Relaxed crystal structures

CaSb3O4Br3 (I4mm), relaxed in r2SCAN+rVV10:
{"group": "I4mm", "cell": {"a": 3.795, "c": 29.188}, "sites": [["Ca", "2a", 0, 0, 0], ["Sb", "2a", 0, 0, 0.2756], ["Sb", "2a", 0, 0, 0.4215], ["Sb", "2a", 0, 0, 0.6926], ["O", "4b", 0, 0.5, 0.2354], ["O", "4b", 0, 0.5, 0.4524], ["Br", "2a", 0, 0, 0.1419], ["Br", "2a", 0, 0, 0.5505], ["Br", "2a", 0, 0, 0.8313]]}

TlSb2O3I (R3), relaxed in r2SCAN+rVV10:
{"group": "R3", "cell": {"a": 5.301, "c": 21.798}, "sites": [["Tl", "3a", 0, 0, 0.145], ["I", "3a", 0, 0, 0.8771], ["Sb", "3a", 0, 0, 0.4077], ["Sb", "3a", 0, 0, 0.6496], ["O", "9b", 0.3694, 0.0034, 0.0309]]}

BiSbO2I2 (Cm), relaxed in r2SCAN+rVV10:
{"group": "Cm", "cell": {"a": 5.721, "b": 5.641, "c": 9.139, "beta": 88.67}, "sites": [["O", "4b", 0.25, 0.2617, 0], ["Bi", "2a", 0.0161, 0, 0.131], ["Sb", "2a", 0.5801, 0, 0.8692], ["I", "2a", 0.49, 0, 0.3322], ["I", "2a", -0.0051, 0, 0.6701]]}

PbSbO2I (I4mm), relaxed in optB86b-vdW:
{"group": "I4mm", "cell": {"a": 3.958, "c": 13.649}, "sites": [["O", "4b", 0, 0.5, 0], ["Pb", "2a", 0, 0, 0.1065], ["Sb", "2a", 0, 0, 0.4301], ["I", "2a", 0, 0, 0.7604]]}

Sb2O2IBr (Cm), relaxed in r2SCAN+rVV10:
{"group": "Cm", "cell": {"a": 5.996, "b": 5.592, "c": 8.503, "beta": 90.1}, "sites": [["O", "4b", 0.25, 0.25, 0], ["Sb", "2a", 0.1021, 0, 0.1362], ["Sb", "2a", 0.5953, 0, 0.8644], ["Br", "2a", 0.466, 0, 0.3205], ["I", "2a", 0.9741, 0, 0.6491]]}

YSbO2I2 (Cm), relaxed in optB86b-vdW:
{"group": "Cm", "cell": {"a": 5.579, "b": 5.559, "c": 9.104, "beta": 89.16}, "sites": [["O", "4b", 0.25, 0.2572, 0], ["Y", "2a", 0.0063, 0, 0.12], ["Sb", "2a", 0.5475, 0, 0.8693], ["I", "2a", 0.4911, 0, 0.3236], ["I", "2a", -0.0062, 0, 0.6648]]}

LaSbO2I2 (Cm), relaxed in r2SCAN+rVV10:
{"group": "Cm", "cell": {"a": 5.947, "b": 5.884, "c": 8.959, "beta": 88.14}, "sites": [["O", "4b", 0.25, 0.2699, 0], ["La", "2a", 0.0193, 0, 0.1279], ["Sb", "2a", 0.6071, 0, 0.8666], ["I", "2a", 0.4956, 0, 0.3356], ["I", "2a", 0.0031, 0, 0.6672]]}

Sb2O2ICl (Cm), relaxed in r2SCAN+rVV10:
{"group": "Cm", "cell": {"a": 5.983, "b": 5.582, "c": 8.195, "beta": 90.28}, "sites": [["O", "4b", 0.25, 0.2501, 0], ["Sb", "2a", 0.107, 0, 0.1425], ["Sb", "2a", 0.5932, 0, 0.8596], ["Cl", "2a", 0.46, 0, 0.3093], ["I", "2a", 0.973, 0, 0.6362]]}

CaSb3O4I3 (Cm), relaxed in optB86b-vdW:
{"group": "Cm", "cell": {"a": 5.54, "b": 5.523, "c": 15.967, "beta": 99.33}, "sites": [["Ca", "2a", 0, 0, 0], ["I", "2a", 0.5527, 0, 0.1131], ["I", "2a", 0.164, 0, 0.3033], ["Sb", "2a", 0.7704, 0, 0.4151], ["O", "4b", 0.5134, 0.2556, 0.4955], ["Sb", "2a", 0.3095, 0, 0.5675], ["I", "2a", 0.8554, 0, 0.6891], ["Sb", "2a", 0.4348, 0, 0.8602], ["O", "4b", 0.7109, 0.25, 0.9165]]}

YSbO2I2 (Cm), relaxed in r2SCAN+rVV10:
{"group": "Cm", "cell": {"a": 5.642, "b": 5.593, "c": 9.135, "beta": 89.02}, "sites": [["O", "4b", 0.25, 0.2621, 0], ["Y", "2a", 0.0126, 0, 0.1164], ["Sb", "2a", 0.5743, 0, 0.8689], ["I", "2a", 0.4858, 0, 0.3205], ["I", "2a", -0.0074, 0, 0.6658]]}

BiSbO2I2 (Cm), relaxed in r2SCAN:
{"group": "Cm", "cell": {"a": 5.825, "b": 5.671, "c": 9.489, "beta": 88.8}, "sites": [["O", "4b", 0.25, 0.2621, 0], ["Bi", "2a", 0.0288, 0, 0.1243], ["Sb", "2a", 0.59, 0, 0.8737], ["I", "2a", 0.4784, 0, 0.3211], ["I", "2a", -0.0121, 0, 0.6789]]}
